Relaxed structures from a DFT study of CHF3 adsorbed on a free monolayer of h-BN

They can include metastable forms and reference structures, such as a clean host or a free molecule. Learned potentials proposed many of the starting structures, and made any amorphous part.

A slab (B25CF3HN25), relaxed in r2SCAN+rVV10 with the first atom held:
55
Lattice="12.5026 0 0 -6.2513 10.8276 0 0 0 17" pbc="T T F"
B 0 1.444 5.028
N 1.25 0.722 5.032
N 3.75 0.722 5.035
N 6.251 0.722 5.04
N 8.752 0.722 5.043
N 11.252 0.722 5.036
B 2.5 1.444 5.033
B 5 1.444 5.039
B 7.501 1.443 5.042
B 10.002 1.442 5.04
N 0 2.887 5.01
N 2.5 2.888 5.032
N 5.001 2.888 5.041
N 7.501 2.887 5.042
N 10.002 2.888 5.038
B -1.248 3.608 5.015
B 1.25 3.61 5.023
B 3.75 3.609 5.038
B 6.25 3.609 5.042
B 8.751 3.608 5.035
N -1.251 5.053 5.008
N 1.249 5.053 5.023
N 3.75 5.053 5.038
N 6.251 5.053 5.043
N 8.752 5.053 5.039
B -2.5 5.777 5.012
B 0.001 5.776 5.017
B 2.5 5.775 5.033
B 5 5.775 5.041
B 7.5 5.776 5.039
N -2.501 7.219 5.014
N 0 7.218 5.018
N 2.5 7.218 5.035
N 5.001 7.218 5.041
N 7.501 7.218 5.035
B -3.751 7.941 5.027
B -1.25 7.94 5.022
B 1.25 7.94 5.031
B 3.75 7.94 5.04
B 6.25 7.941 5.038
N -3.751 9.384 5.032
N -1.25 9.384 5.031
N 1.25 9.384 5.036
N 3.75 9.384 5.041
N 6.251 9.384 5.037
B -5.001 10.106 5.035
B -2.501 10.106 5.033
B 0 10.105 5.037
B 2.5 10.105 5.041
B 5 10.106 5.039
H -2.472 4.634 7.637
F -0.59 4.068 8.033
F -1.221 6.146 8.047
C -1.623 4.888 8.275
F -1.951 4.78 9.566

A slab (B25CF3HN25), relaxed in r2SCAN+rVV10 with the first atom held:
55
Lattice="12.5026 0 0 -6.2513 10.8276 0 0 0 17" pbc="T T F"
B 0 1.444 5.028
N 1.249 0.723 5.034
N 3.75 0.723 5.026
N 6.25 0.723 5.011
N 8.751 0.722 4.992
N 11.251 0.723 5.029
B 2.501 1.445 5.03
B 5.001 1.445 5.02
B 7.5 1.445 5.003
B 9.998 1.444 4.999
N -0.002 2.889 5.029
N 2.499 2.888 5.029
N 5 2.888 5.019
N 7.501 2.888 5.002
N 10.002 2.888 4.992
B -1.252 3.613 4.998
B 1.251 3.611 5.026
B 3.751 3.61 5.024
B 6.251 3.61 5.014
B 8.75 3.611 4.999
N -1.251 5.054 4.992
N 1.249 5.054 5.016
N 3.75 5.054 5.022
N 6.25 5.054 5.016
N 8.751 5.054 5.001
B -2.502 5.776 5.003
B -0.001 5.776 5.007
B 2.5 5.776 5.019
B 5.001 5.775 5.021
B 7.501 5.775 5.013
N -2.502 7.219 5.011
N -0.001 7.219 5.009
N 2.5 7.219 5.015
N 5 7.219 5.022
N 7.501 7.219 5.019
B -3.752 7.941 5.02
B -1.251 7.941 5.012
B 1.249 7.941 5.012
B 3.75 7.941 5.019
B 6.251 7.94 5.024
N -3.752 9.385 5.026
N -1.251 9.385 5.016
N 1.249 9.385 5.01
N 3.75 9.385 5.017
N 6.25 9.385 5.029
B -5.002 10.106 5.03
B -2.501 10.107 5.023
B -0.001 10.107 5.012
B 2.499 10.107 5.007
B 5 10.105 5.026
H 11.145 2.265 7.614
F 9.19 2.089 8.021
F -2.279 3.998 8.021
C 10.367 2.686 8.254
F 10.672 2.521 9.545

A slab (B25CF3HN25), relaxed in r2SCAN+rVV10 with the first atom held:
55
Lattice="12.5026 0 0 -6.2513 10.8276 0 0 0 17" pbc="T T F"
B 0 1.444 5.028
N 1.25 0.723 5.022
N 3.751 0.723 5.021
N 6.251 0.723 5.027
N 8.752 0.723 5.031
N 11.252 0.722 5.029
B 2.5 1.444 5.024
B 5.001 1.444 5.025
B 7.501 1.444 5.029
B 10.002 1.443 5.031
N 0 2.888 5.031
N 2.5 2.888 5.027
N 5.001 2.888 5.023
N 7.501 2.888 5.026
N 10.002 2.888 5.032
B -1.25 3.609 5.031
B 1.25 3.61 5.03
B 3.75 3.61 5.025
B 6.25 3.609 5.019
B 8.752 3.608 5.027
N -1.251 5.054 5.03
N 1.25 5.054 5.03
N 3.751 5.054 5.022
N 6.251 5.054 5.008
N 8.751 5.054 5.026
B -2.499 5.776 5.023
B 0.001 5.776 5.031
B 2.501 5.776 5.027
B 5 5.777 5.014
B 7.499 5.776 5
N -2.501 7.219 5.023
N 0 7.219 5.031
N 2.5 7.219 5.026
N 5.001 7.219 5.007
N 7.502 7.219 4.996
B -3.751 7.943 5.004
B -1.25 7.942 5.027
B 1.251 7.941 5.03
B 3.751 7.941 5.021
B 6.25 7.942 5.007
N -3.751 9.385 5
N -1.25 9.385 5.023
N 1.25 9.385 5.03
N 3.751 9.385 5.025
N 6.251 9.384 5.015
B -5.001 10.106 5.014
B -2.501 10.107 5.016
B 0 10.106 5.028
B 2.501 10.106 5.03
B 5.001 10.106 5.024
H 8.309 6.18 7.646
F 6.464 6.871 8.021
F -4.279 8.143 8.041
C 7.78 6.9 8.274
F 7.964 6.624 9.569

A slab (B25CF3HN25), relaxed in r2SCAN+rVV10 with the first atom held:
55
Lattice="12.5026 0 0 -6.2513 10.8276 0 0 0 17" pbc="T T F"
B 0 1.444 5.028
N 1.25 0.722 5.026
N 3.75 0.721 5.016
N 6.25 0.721 5.042
N 8.751 0.721 5.049
N 11.252 0.722 5.042
B 2.5 1.444 5.013
B 5 1.443 5.028
B 7.501 1.443 5.045
B 10.002 1.443 5.044
N -0.001 2.887 5.015
N 2.5 2.887 5
N 5 2.887 5.025
N 7.501 2.887 5.045
N 10.002 2.887 5.043
B -1.25 3.608 5.033
B 1.25 3.608 5.012
B 3.75 3.609 5.011
B 6.25 3.609 5.036
B 8.751 3.609 5.046
N -1.251 5.052 5.039
N 1.25 5.052 5.024
N 3.75 5.053 5.013
N 6.251 5.053 5.038
N 8.751 5.053 5.047
B -2.501 5.774 5.045
B 0 5.774 5.036
B 2.5 5.773 5.025
B 5 5.774 5.03
B 7.501 5.774 5.045
N -2.501 7.218 5.047
N 0 7.218 5.044
N 2.5 7.218 5.039
N 5 7.218 5.041
N 7.501 7.218 5.047
B -3.751 7.94 5.045
B -1.251 7.94 5.045
B 1.25 7.94 5.044
B 3.75 7.94 5.042
B 6.251 7.94 5.045
N -3.751 9.384 5.04
N -1.251 9.383 5.043
N 1.25 9.383 5.048
N 3.75 9.384 5.048
N 6.251 9.384 5.045
B -5.001 10.106 5.038
B -2.501 10.106 5.033
B -0.001 10.105 5.044
B 2.5 10.105 5.048
B 5.001 10.106 5.045
F 3.228 1.875 8.023
F 1.25 2.772 8.025
F 3.017 4.036 8.025
C 2.499 2.894 8.494
H 2.499 2.893 9.585
